Relaxed structures from a DFT study of Al on Pt's site paired with one Pt vacancy in Pt2Al3 (P-3m1)

They can include metastable forms and reference structures, such as a clean host or a free molecule. Learned potentials proposed many of the starting structures, and made any amorphous part.

A periodic cell (Al82Pt52), relaxed in r2SCAN:
134
Lattice="12.636 0 0 -6.318 10.9431 0 0 0 15.5747" pbc="T T T"
Al 4.22 0.005 0.023
Al -0.594 2.772 0.663
Al -2.109 5.384 0.659
Pt 4.185 2.439 0.854
Pt 8.43 2.436 0.863
Pt 2.111 6.083 0.916
Pt 6.285 6.109 0.877
Pt -4.229 9.718 0.871
Pt -0.007 9.701 0.854
Pt 4.22 9.685 0.878
Al 2.1 1.212 1.794
Al 6.322 1.218 1.806
Al 4.227 4.856 1.833
Al -2.112 8.511 1.794
Al 2.106 8.529 1.834
Al 6.319 8.512 1.849
Al 10.316 1.032 1.854
Al 8.157 4.771 1.855
Al 0.174 4.969 2.094
Pt -2.069 3.666 2.575
Al 4.221 2.433 3.349
Al 0.005 9.735 3.35
Al 0.048 2.399 3.37
Al 8.334 2.38 3.397
Al -2.11 6.137 3.368
Al 6.279 6.102 3.388
Al 2.23 6.151 3.404
Al -4.199 9.735 3.364
Al 4.212 9.682 3.389
Pt 2.108 1.246 4.29
Pt 6.296 1.204 4.329
Pt 10.533 1.224 4.319
Pt 4.207 4.85 4.343
Pt 8.434 4.862 4.318
Pt -2.08 8.498 4.289
Pt 2.091 8.513 4.343
Pt 6.32 8.512 4.352
Al 8.425 0.001 5.192
Al 6.32 3.649 5.192
Al 2.05 3.688 5.249
Al 0.006 7.225 5.246
Al -4.214 7.299 5.192
Al 4.225 7.303 5.225
Al -6.316 10.94 5.192
Al -2.121 10.934 5.181
Al -2.027 3.693 5.274
Pt 0.008 2.426 6.03
Pt 4.201 2.43 6.045
Pt -2.107 6.09 6.029
Pt 2.107 6.08 6.034
Pt -4.21 9.729 6.046
Pt -0.008 9.718 6.045
Pt 8.443 2.443 6.053
Pt 6.33 6.076 6.066
Pt 4.215 9.74 6.066
Al 0.005 4.867 6.946
Al 2.122 1.21 7.018
Al 6.315 1.214 7.019
Al 10.534 1.22 7.033
Al 4.219 4.854 7.027
Al 8.429 4.866 7.033
Al -2.104 8.528 7.018
Al 2.1 8.522 7.027
Al 6.324 8.515 7.033
Al 0.009 2.447 8.541
Al 4.215 2.431 8.547
Al -2.089 6.081 8.541
Al 2.1 6.076 8.544
Al 0 9.731 8.547
Al 8.425 2.433 8.559
Al 6.324 6.077 8.562
Al -4.207 9.731 8.552
Al 4.213 9.734 8.562
Pt 2.112 1.216 9.516
Pt 6.322 1.219 9.521
Pt 10.533 1.223 9.524
Pt 0.004 4.866 9.489
Pt 4.215 4.864 9.516
Pt 8.431 4.863 9.524
Pt -2.103 8.517 9.516
Pt 2.108 8.515 9.516
Pt 6.319 8.512 9.515
Al 0.002 0.003 10.382
Al 4.215 0.002 10.38
Al 8.43 0.007 10.386
Al 6.327 3.649 10.386
Al -2.097 3.654 10.376
Al 2.106 3.651 10.374
Al -4.209 7.296 10.382
Al 0.003 7.295 10.374
Al 4.211 7.295 10.382
Pt 0.002 2.438 11.235
Pt 4.218 2.434 11.247
Pt -2.1 6.079 11.235
Pt 2.101 6.077 11.249
Pt -4.215 9.726 11.249
Pt 0.005 9.732 11.247
Pt 8.44 2.442 11.272
Pt 6.321 6.081 11.253
Pt 4.215 9.73 11.253
Al 2.112 1.217 12.205
Al 6.347 1.233 12.213
Al 10.533 1.217 12.234
Al 0.002 4.865 12.234
Al 4.207 4.868 12.21
Al 8.426 4.866 12.234
Al -2.102 8.517 12.205
Al 2.107 8.506 12.21
Al 6.314 8.51 12.217
Al 0.008 2.425 13.697
Al 4.22 2.429 13.731
Al -2.109 6.092 13.697
Al 6.317 6.077 13.749
Al -4.222 9.722 13.736
Al 0.001 9.736 13.731
Al 4.209 9.729 13.75
Al 8.507 2.48 13.786
Al 2.103 6.078 13.751
Pt 2.108 1.212 14.716
Pt 6.313 1.213 14.699
Pt 4.203 4.86 14.706
Pt -2.109 8.516 14.717
Pt 2.098 8.506 14.706
Pt 6.302 8.503 14.713
Pt 10.581 1.206 14.766
Pt -0.023 4.849 14.81
Pt 8.439 4.913 14.765
Al 0.011 0.003 15.502
Al 2.087 3.637 15.5
Al 6.309 3.64 15.533
Al -4.203 7.303 15.503
Al -0.021 7.284 15.501
Al 2.095 10.94 15.533
Al 4.186 7.281 15.569

A periodic cell (Al82Pt52), relaxed in r2SCAN:
134
Lattice="12.636 0 0 -6.318 10.9431 0 0 0 15.5747" pbc="T T T"
Al 4.194 0.013 0.017
Al 2.083 10.928 0.001
Pt 6.346 6.092 0.848
Pt 8.42 2.439 0.868
Pt 2.105 5.955 0.924
Pt -2.144 6.062 0.86
Pt -0.017 9.721 0.853
Pt 4.214 9.718 0.858
Pt -4.253 9.752 0.905
Pt 4.074 2.485 0.964
Al 1.984 1.162 1.846
Al 6.328 1.21 1.814
Al 10.44 1.159 1.807
Al 8.416 4.85 1.837
Al -0.121 4.966 1.77
Al 4.38 4.963 1.793
Al -2.119 8.494 1.821
Al 2.103 8.534 1.808
Al 6.294 8.498 1.83
Al 2.158 3.739 2.595
Al 0.014 2.298 3.346
Al 4.359 2.377 3.421
Al 8.415 2.413 3.369
Al -2.117 6.086 3.376
Al 6.34 6.088 3.382
Al 2.108 6.275 3.397
Al -4.216 9.622 3.383
Al -0.008 9.714 3.353
Al 4.212 9.7 3.36
Pt 0.115 4.77 4.225
Pt 6.321 1.175 4.33
Pt 10.572 1.193 4.285
Pt 4.104 4.8 4.266
Pt 8.427 4.846 4.337
Pt -2.098 8.511 4.322
Pt 2.103 8.542 4.343
Pt 6.309 8.509 4.332
Al 8.445 0.009 5.199
Al -2.086 3.638 5.173
Al 6.315 3.644 5.204
Al -0.003 7.258 5.199
Al 4.21 7.27 5.206
Al 8.422 7.268 5.189
Al -6.271 10.941 5.296
Al -2.143 10.938 5.302
Al 2.106 3.557 5.462
Pt -0.013 2.406 6.034
Pt 4.224 2.4 6.042
Pt 8.436 2.42 6.049
Pt -2.094 6.051 6.041
Pt -4.21 9.708 6.021
Pt 0.005 9.712 6.048
Pt 4.215 9.722 6.05
Pt 2.096 6.047 6.058
Pt 6.302 6.055 6.051
Al 2.102 1.172 6.957
Al 6.344 1.192 7.03
Al 10.516 1.201 7.028
Al -0.027 4.85 7.021
Al 8.425 4.839 7.023
Al 4.228 4.851 7.025
Al -2.09 8.488 7.018
Al 2.103 8.5 7.028
Al 6.309 8.492 7.023
Al -4.216 9.713 8.539
Al -0.003 9.71 8.549
Al 0 2.41 8.553
Al 4.199 2.409 8.55
Al 8.425 2.417 8.557
Al -2.108 6.061 8.553
Al 2.095 6.061 8.555
Al 6.31 6.062 8.556
Al 4.205 9.716 8.551
Pt 2.098 1.196 9.495
Pt 6.314 1.198 9.519
Pt 10.522 1.201 9.527
Pt -0.009 4.847 9.52
Pt 4.201 4.847 9.516
Pt 8.416 4.851 9.509
Pt -2.109 8.496 9.51
Pt 2.098 8.497 9.521
Pt 6.308 8.495 9.513
Al 2.092 3.624 10.382
Al 6.308 3.632 10.382
Al 10.524 3.632 10.393
Al -0.008 7.279 10.383
Al 4.203 7.28 10.383
Al 8.416 7.283 10.385
Al -2.117 10.93 10.372
Al 2.099 10.93 10.38
Al 6.311 10.932 10.382
Pt 4.202 2.415 11.245
Pt -2.12 6.067 11.246
Pt 2.097 6.062 11.248
Pt 6.309 6.065 11.244
Pt -4.221 9.713 11.238
Pt -0.013 2.415 11.27
Pt 8.412 2.422 11.255
Pt -0.007 9.714 11.255
Pt 4.203 9.711 11.252
Al 2.087 1.205 12.212
Al 6.303 1.205 12.211
Al 10.52 1.205 12.226
Al -0.014 4.841 12.214
Al 4.202 4.845 12.21
Al 8.411 4.852 12.216
Al -2.119 8.505 12.208
Al 2.095 8.495 12.209
Al 6.312 8.5 12.214
Al 4.213 2.402 13.744
Al 8.395 2.433 13.747
Al -2.141 6.091 13.735
Al 2.087 6.088 13.74
Al 6.309 6.071 13.737
Al -4.218 9.708 13.737
Al -0.022 9.716 13.742
Al 4.2 9.71 13.742
Al -0.036 2.407 13.807
Pt 2.09 1.192 14.732
Pt 6.288 1.212 14.724
Pt 10.512 1.209 14.745
Pt 4.189 4.84 14.707
Pt -0.034 4.857 14.723
Pt 8.408 4.861 14.716
Pt -2.122 8.516 14.716
Pt 2.093 8.485 14.714
Pt 6.311 8.511 14.715
Al 2.027 3.603 15.303
Al 12.61 0.04 15.47
Al 10.543 3.614 15.463
Al 6.287 3.626 15.565
Al -4.215 7.319 15.566
Al -0.002 7.291 15.56
Al 4.191 7.281 15.559

A periodic cell (Al82Pt52), relaxed in r2SCAN:
134
Lattice="12.636 0 0 -6.318 10.9431 0 0 0 15.5747" pbc="T T T"
Al 2.192 3.555 0.036
Al 6.323 3.641 0.032
Al 4.207 7.287 0.021
Al 8.419 7.288 0.016
Al -2.12 10.941 0.1
Al -0.069 2.436 0.734
Pt 4.238 2.406 0.847
Pt -4.206 9.739 0.814
Pt 8.424 2.416 0.865
Pt 2.105 6.042 0.858
Pt -2.114 6.069 0.864
Pt 6.32 6.07 0.874
Pt 0.007 9.706 0.856
Pt 4.218 9.719 0.863
Al 2.145 1.189 1.728
Al 6.338 1.188 1.837
Al 4.224 4.847 1.84
Al 8.417 4.847 1.839
Al -2.096 8.497 1.824
Al 2.102 8.498 1.83
Al 6.316 8.499 1.83
Al 10.389 1.133 1.876
Al -0.018 5.003 1.867
Al -4.222 9.717 3.337
Al -0.04 2.426 3.391
Al 4.212 2.422 3.356
Al 8.398 2.436 3.381
Al -2.139 6.076 3.375
Al 2.125 6.074 3.369
Al 6.305 6.071 3.368
Al -0.001 9.71 3.357
Al 4.208 9.687 3.37
Pt 2.078 1.214 4.267
Pt 6.311 1.196 4.331
Pt 10.516 1.201 4.336
Pt -0.011 4.849 4.323
Pt 4.203 4.853 4.331
Pt 8.409 4.854 4.329
Pt -2.114 8.505 4.316
Pt 2.097 8.498 4.33
Pt 6.311 8.5 4.322
Al 2.092 3.63 5.202
Al 6.306 3.634 5.199
Al 10.516 3.636 5.216
Al -0.013 7.282 5.192
Al 4.205 7.283 5.205
Al 8.414 7.287 5.194
Al -2.128 10.938 5.174
Al 2.095 10.931 5.197
Al 6.311 10.936 5.201
Pt 4.195 2.418 6.04
Pt -4.223 9.72 6.033
Pt -0.015 2.423 6.084
Pt 8.413 2.422 6.068
Pt -2.119 6.067 6.055
Pt 2.09 6.063 6.054
Pt 6.312 6.067 6.059
Pt -0.013 9.715 6.06
Pt 4.204 9.719 6.059
Al 2.084 1.207 7.007
Al 6.301 1.205 7.021
Al 10.527 1.21 7.04
Al -0.013 4.843 7.034
Al 4.199 4.849 7.023
Al 8.413 4.852 7.033
Al -2.118 8.501 7.014
Al 2.092 8.497 7.017
Al 6.311 8.502 7.023
Al 4.192 2.413 8.541
Al 2.09 6.071 8.55
Al -4.216 9.713 8.538
Al -0.017 9.718 8.546
Al -0.019 2.421 8.633
Al 8.406 2.433 8.562
Al -2.131 6.072 8.553
Al 6.313 6.067 8.553
Al 4.203 9.708 8.552
Pt 2.099 1.191 9.521
Pt 6.296 1.211 9.52
Pt 10.51 1.202 9.543
Pt 4.18 4.839 9.524
Pt -0.02 4.861 9.541
Pt 8.424 4.851 9.531
Pt -2.124 8.506 9.518
Pt 2.099 8.504 9.511
Pt 6.319 8.518 9.524
Al -0.021 0.054 10.295
Al 2.013 3.587 10.284
Al -2.044 3.591 10.363
Al 6.305 3.632 10.389
Al -4.212 7.298 10.38
Al -0.008 7.291 10.372
Al 4.197 7.291 10.376
Al -2.118 10.931 10.383
Al 2.088 10.932 10.393
Pt 6.321 6.08 11.223
Pt -0.005 9.715 11.227
Pt 4.188 2.422 11.268
Pt 8.429 2.431 11.258
Pt -2.123 6.048 11.261
Pt 2.093 6.045 11.264
Pt -4.25 9.736 11.286
Pt 4.216 9.731 11.252
Al 2.009 1.165 12.138
Al 6.321 1.195 12.195
Al 10.465 1.177 12.206
Al -0.049 4.943 12.2
Al 4.273 4.919 12.182
Al 8.406 4.856 12.213
Al -2.105 8.491 12.195
Al 2.105 8.5 12.198
Al 6.285 8.486 12.204
Pt 2.09 3.519 13.004
Al -0.109 2.383 13.475
Al 6.308 6.077 13.732
Al -4.219 9.59 13.745
Al -0.004 9.711 13.727
Al 4.198 9.698 13.748
Al 8.384 2.413 13.751
Al 4.357 2.464 13.767
Al -2.129 6.096 13.754
Al 2.126 6.146 13.77
Pt 6.31 1.177 14.698
Pt 4.22 4.874 14.702
Pt 8.382 4.881 14.709
Pt -2.099 8.512 14.701
Pt 2.097 8.513 14.707
Pt 6.302 8.481 14.707
Pt 10.656 1.239 14.775
Pt 0.005 4.703 14.776
Al 10.417 3.695 15.433
Al -0.001 7.264 15.547
Al -6.239 10.873 15.512
Al 2.119 10.938 15.551

A periodic cell (Al82Pt52), relaxed in r2SCAN:
134
Lattice="12.636 0 0 -6.318 10.9431 0 0 0 15.5747" pbc="T T T"
Al 4.214 -0.001 0.032
Al 8.42 -0.001 0.031
Al -0.001 7.299 0.032
Al 6.317 3.644 0.051
Al -4.209 7.298 0.051
Al 4.207 7.298 0.051
Pt 4.185 2.444 0.894
Pt 8.449 2.445 0.894
Pt -2.104 6.051 0.894
Pt 2.102 6.052 0.894
Pt 6.317 6.08 0.894
Pt -4.236 9.745 0.893
Pt -0.001 9.728 0.888
Pt 4.234 9.745 0.894
Al 2.134 1.2 1.847
Al 10.5 1.2 1.848
Al -0.001 4.898 1.847
Al 6.318 1.227 1.852
Al 4.21 4.863 1.861
Al 8.424 4.864 1.861
Al -2.116 8.507 1.852
Al 2.113 8.507 1.852
Al 6.317 8.514 1.861
Al -0.002 2.433 3.325
Al 4.218 2.436 3.391
Al 8.416 2.436 3.391
Al -2.113 6.085 3.391
Al 2.111 6.085 3.391
Al 6.317 6.08 3.385
Al -4.212 9.721 3.391
Al -0.001 9.728 3.381
Al 4.21 9.72 3.391
Pt 2.098 1.221 4.333
Pt 10.536 1.221 4.333
Pt -0.001 4.856 4.333
Pt 6.317 1.218 4.355
Pt 4.208 4.863 4.359
Pt 8.426 4.863 4.359
Pt -2.108 8.512 4.354
Pt 2.106 8.512 4.354
Pt 6.317 8.516 4.358
Al -0.001 0.002 5.222
Al 4.203 0.005 5.199
Al 8.431 0.005 5.2
Al -2.106 3.648 5.223
Al 2.103 3.648 5.222
Al 6.317 3.645 5.213
Al -4.21 7.298 5.213
Al -0.001 7.287 5.2
Al 4.208 7.298 5.213
Pt -0.001 2.433 6.047
Pt 4.2 2.427 6.09
Pt 8.434 2.427 6.09
Pt -2.097 6.074 6.09
Pt 2.095 6.074 6.09
Pt 6.317 6.081 6.064
Pt -4.214 9.74 6.09
Pt -0.001 9.728 6.072
Pt 4.211 9.74 6.091
Al 6.317 1.205 7.038
Al 4.212 4.865 7.038
Al 8.421 4.865 7.038
Al -2.097 8.518 7.038
Al 2.095 8.518 7.038
Al 6.317 8.511 7.038
Al 2.11 1.214 7.061
Al 10.524 1.214 7.061
Al -0.001 4.871 7.061
Al 0 2.433 8.491
Al 6.317 6.08 8.547
Al 4.23 2.428 8.58
Al 8.404 2.428 8.58
Al -2.113 6.099 8.58
Al 2.11 6.099 8.58
Al -4.2 9.714 8.58
Al -0.001 9.728 8.569
Al 4.197 9.714 8.58
Pt 6.317 1.21 9.538
Pt 4.245 4.884 9.531
Pt 8.389 4.884 9.531
Pt -2.102 8.516 9.538
Pt 2.099 8.515 9.538
Pt 6.316 8.473 9.531
Pt 2.019 1.265 9.633
Pt 10.614 1.266 9.633
Pt -0.001 4.767 9.633
Al 2.2 3.703 10.263
Al 10.434 3.704 10.263
Al 6.317 10.835 10.264
Al 4.211 0.001 10.386
Al 8.423 0.001 10.387
Al 6.317 3.643 10.425
Al -4.208 7.299 10.424
Al -0.001 7.297 10.386
Al 4.206 7.299 10.424
Al -0.001 2.433 11.173
Pt 4.213 2.433 11.278
Pt 8.421 2.433 11.279
Pt -2.109 6.082 11.278
Pt 2.106 6.082 11.278
Pt 6.317 6.08 11.262
Pt -4.212 9.725 11.278
Pt -0.001 9.728 11.275
Pt 4.21 9.726 11.279
Al 6.317 1.209 12.239
Al 4.216 4.867 12.244
Al 8.418 4.867 12.243
Al -2.1 8.516 12.239
Al 2.098 8.516 12.239
Al 6.317 8.506 12.244
Al 2.243 1.137 12.293
Al 10.391 1.136 12.294
Al -0.001 5.025 12.293
Al 4.244 2.454 13.784
Al 8.391 2.455 13.784
Al -2.143 6.097 13.784
Al 2.14 6.097 13.784
Al 6.317 6.08 13.767
Al -4.216 9.689 13.784
Al -0.001 9.728 13.771
Al 4.214 9.688 13.785
Al -0.001 2.431 13.908
Pt 6.317 1.214 14.742
Pt 4.217 4.868 14.742
Pt 8.417 4.868 14.741
Pt -2.105 8.513 14.742
Pt 2.103 8.513 14.742
Pt 6.317 8.505 14.742
Pt 2.094 1.223 14.763
Pt 10.54 1.223 14.764
Pt 0 4.851 14.763
Al -0.001 0.043 15.534
Al -2.068 3.627 15.535
Al 2.068 3.626 15.534

A periodic cell (Al82Pt52), relaxed in r2SCAN:
134
Lattice="12.636 0 0 -6.318 10.9431 0 0 0 15.5747" pbc="T T T"
Al 6.295 3.638 0.015
Al 2.138 3.703 -0.001
Al 4.217 7.304 -0.001
Al 8.411 7.301 0.051
Al -2.019 10.875 0.111
Al -0.066 2.16 0.68
Pt 4.114 2.373 0.788
Pt -4.196 9.797 0.788
Pt 8.383 2.44 0.881
Pt -2.118 6.069 0.869
Pt 2.111 6.088 0.871
Pt 6.312 6.054 0.877
Pt 0.04 9.696 0.872
Pt 4.202 9.716 0.859
Al 6.323 1.197 1.828
Al 4.214 4.865 1.828
Al 8.409 4.857 1.842
Al -0.01 4.965 1.841
Al -2.111 8.505 1.816
Al 2.148 8.521 1.831
Al 6.316 8.58 1.787
Al 2.19 1.137 1.923
Al 10.337 1.09 1.86
Al 4.224 2.438 3.35
Al -4.219 9.685 3.344
Al -0.022 2.408 3.374
Al 8.395 2.449 3.378
Al -2.135 6.075 3.368
Al 2.12 6.082 3.368
Al 6.313 6.094 3.358
Al 0.006 9.706 3.362
Al 4.221 9.687 3.365
Pt 2.092 1.206 4.343
Pt 6.302 1.207 4.319
Pt 10.525 1.207 4.317
Pt -0.006 4.832 4.298
Pt 4.208 4.847 4.321
Pt 8.414 4.86 4.338
Pt -2.112 8.501 4.315
Pt 2.103 8.498 4.337
Pt 6.321 8.507 4.312
Al 2.103 3.637 5.204
Al 6.309 3.639 5.196
Al 10.519 3.636 5.209
Al -0.006 7.277 5.184
Al 4.212 7.284 5.194
Al 8.418 7.288 5.2
Al -2.113 10.931 5.186
Al 2.098 10.934 5.186
Al 6.309 10.929 5.21
Pt -2.104 6.066 6.049
Pt -4.218 9.718 6.05
Pt -0.011 2.421 6.058
Pt 4.206 2.42 6.054
Pt 8.414 2.418 6.057
Pt 2.096 6.062 6.051
Pt 6.309 6.07 6.056
Pt -0.008 9.716 6.053
Pt 4.209 9.721 6.054
Al 2.102 1.205 7.025
Al 6.308 1.202 7.022
Al 10.52 1.206 7.025
Al 4.204 4.85 7.023
Al -0.006 4.851 7.019
Al 8.418 4.853 7.026
Al -2.108 8.5 7.017
Al 2.098 8.5 7.021
Al 6.312 8.501 7.02
Al -0.007 2.423 8.548
Al -4.215 9.713 8.548
Al -0.006 9.717 8.548
Al 4.204 2.421 8.554
Al 8.415 2.424 8.556
Al -2.113 6.064 8.551
Al 2.098 6.065 8.55
Al 6.313 6.067 8.552
Al 4.206 9.717 8.553
Pt 2.102 1.201 9.515
Pt 6.305 1.211 9.524
Pt 10.524 1.206 9.523
Pt 4.202 4.846 9.522
Pt -0.007 4.852 9.519
Pt 8.418 4.851 9.52
Pt -2.112 8.496 9.517
Pt 2.102 8.499 9.517
Pt 6.314 8.505 9.52
Al 2.099 3.639 10.37
Al 6.305 3.634 10.39
Al 10.524 3.635 10.387
Al -0.003 7.283 10.377
Al 4.202 7.289 10.38
Al 8.42 7.284 10.388
Al -2.111 10.928 10.365
Al 2.103 10.934 10.374
Al 6.31 10.928 10.363
Pt -0.001 2.415 11.23
Pt 6.308 6.071 11.237
Pt 0.002 9.717 11.235
Pt 4.188 2.411 11.275
Pt 8.418 2.422 11.258
Pt -2.106 6.061 11.254
Pt 2.094 6.068 11.252
Pt -4.217 9.719 11.257
Pt 4.207 9.728 11.261
Al 2.096 1.185 12.199
Al 6.329 1.188 12.206
Al 10.497 1.189 12.229
Al 0 4.877 12.224
Al 4.207 4.877 12.205
Al 8.403 4.858 12.211
Al -2.076 8.495 12.195
Al 2.121 8.514 12.215
Al 6.279 8.499 12.208
Al -0.111 2.465 13.65
Al 4.304 2.474 13.732
Al -2.125 6.074 13.745
Al 2.106 6.082 13.745
Al 6.306 6.121 13.742
Al -4.224 9.496 13.713
Al 0.003 9.711 13.732
Al 8.421 2.424 13.757
Al 4.272 9.759 13.786
Pt 6.315 1.2 14.704
Pt 4.217 4.872 14.702
Pt 8.377 4.882 14.702
Pt -2.078 8.479 14.693
Pt 2.087 8.494 14.696
Pt 6.313 8.497 14.715
Pt 10.583 1.264 14.785
Pt -0.002 4.749 14.785
Al 1.901 1.022 14.893
Al 10.427 3.689 15.463
Al 2.117 10.935 15.522
Al 0.004 7.271 15.558

A periodic cell (Al82Pt52), relaxed in r2SCAN:
134
Lattice="12.636 0 0 -6.318 10.9431 0 0 0 15.5747" pbc="T T T"
Al 4.214 -0.001 0.001
Al 8.42 -0.001 0.001
Al 6.317 3.645 0.036
Al -4.21 7.298 0.037
Al -0.001 7.299 0.001
Al 4.208 7.298 0.037
Al -0.001 2.433 0.33
Pt 4.218 2.448 0.88
Pt 8.416 2.448 0.881
Pt -2.124 6.079 0.881
Pt 2.122 6.079 0.881
Pt 6.317 6.08 0.854
Pt -4.223 9.714 0.881
Pt -0.001 9.728 0.872
Pt 4.221 9.714 0.881
Al 2.199 1.163 1.844
Al 6.317 1.221 1.837
Al 10.435 1.163 1.844
Al 4.207 4.862 1.836
Al 8.427 4.862 1.836
Al -0.001 4.973 1.844
Al -2.111 8.51 1.837
Al 2.109 8.51 1.837
Al 6.317 8.516 1.836
Al -0.001 2.433 3.274
Al 4.226 2.45 3.375
Al 8.408 2.45 3.375
Al -2.13 6.085 3.375
Al 2.128 6.085 3.375
Al 6.317 6.08 3.355
Al -4.221 9.706 3.375
Al -0.001 9.728 3.365
Al 4.218 9.706 3.375
Pt 2.086 1.228 4.304
Pt 6.317 1.217 4.338
Pt 10.548 1.228 4.304
Pt -0.001 4.843 4.304
Pt 4.213 4.866 4.34
Pt 8.421 4.866 4.34
Pt -2.107 8.512 4.338
Pt 2.105 8.512 4.338
Pt 6.317 8.51 4.34
Al -0.001 0.001 5.198
Al 4.202 0.006 5.178
Al 8.432 0.006 5.178
Al -2.107 3.648 5.199
Al 2.104 3.648 5.198
Al 6.317 3.645 5.202
Al -4.21 7.298 5.202
Al -0.001 7.286 5.178
Al 4.208 7.298 5.202
Pt -0.001 2.433 6.038
Pt 6.317 6.08 6.045
Pt 4.198 2.425 6.066
Pt 8.436 2.425 6.066
Pt -2.094 6.073 6.066
Pt 2.092 6.073 6.066
Pt -4.212 9.743 6.066
Pt -0.001 9.728 6.053
Pt 4.21 9.743 6.066
Al 2.104 1.217 7.039
Al 6.317 1.205 7.019
Al 10.53 1.217 7.039
Al -0.001 4.864 7.039
Al 4.208 4.863 7.018
Al 8.426 4.863 7.018
Al -2.097 8.518 7.019
Al 2.095 8.518 7.019
Al 6.317 8.516 7.018
Al -0.001 2.433 8.503
Al 6.317 6.08 8.527
Al -0.001 9.728 8.549
Al 4.225 2.426 8.56
Al 8.409 2.426 8.56
Al -2.108 6.096 8.56
Al 2.106 6.096 8.56
Al -4.2 9.719 8.56
Al 4.198 9.719 8.56
Pt 6.317 1.209 9.518
Pt 4.234 4.878 9.508
Pt 8.4 4.878 9.508
Pt -2.1 8.516 9.518
Pt 2.098 8.516 9.518
Pt 6.317 8.485 9.508
Pt 2.04 1.254 9.591
Pt 10.594 1.254 9.591
Pt -0.001 4.789 9.591
Al 2.18 3.692 10.27
Al 10.454 3.692 10.27
Al 6.317 10.858 10.27
Al 4.205 0.004 10.384
Al 8.429 0.004 10.384
Al 6.317 3.638 10.398
Al -4.204 7.301 10.398
Al -0.001 7.289 10.384
Al 4.202 7.301 10.398
Al -0.001 2.433 11.239
Pt 6.317 6.08 11.217
Pt -0.001 9.728 11.245
Pt 4.208 2.431 11.258
Pt 8.426 2.431 11.258
Pt -2.103 6.078 11.258
Pt 2.102 6.079 11.258
Pt -4.213 9.732 11.258
Pt 4.211 9.732 11.258
Al 6.317 1.208 12.21
Al 4.213 4.866 12.207
Al 8.421 4.866 12.207
Al -2.099 8.516 12.21
Al 2.098 8.516 12.21
Al 6.317 8.509 12.207
Al 2.186 1.17 12.309
Al 10.449 1.171 12.309
Al -0.001 4.957 12.309
Al 6.317 6.08 13.709
Al -0.001 9.728 13.745
Al 4.249 2.43 13.757
Al 8.385 2.43 13.757
Al -2.123 6.114 13.757
Al 2.121 6.114 13.757
Al -4.192 9.697 13.757
Al 4.189 9.697 13.757
Pt 6.317 1.209 14.712
Pt 4.248 4.886 14.698
Pt 8.386 4.886 14.698
Pt -2.1 8.516 14.713
Pt 2.098 8.516 14.712
Pt 6.317 8.469 14.698
Pt 2.105 1.217 14.81
Pt 10.529 1.217 14.81
Pt -0.001 4.864 14.81
Al 2.186 3.695 15.299
Al 10.448 3.695 15.299
Al 6.317 10.851 15.299
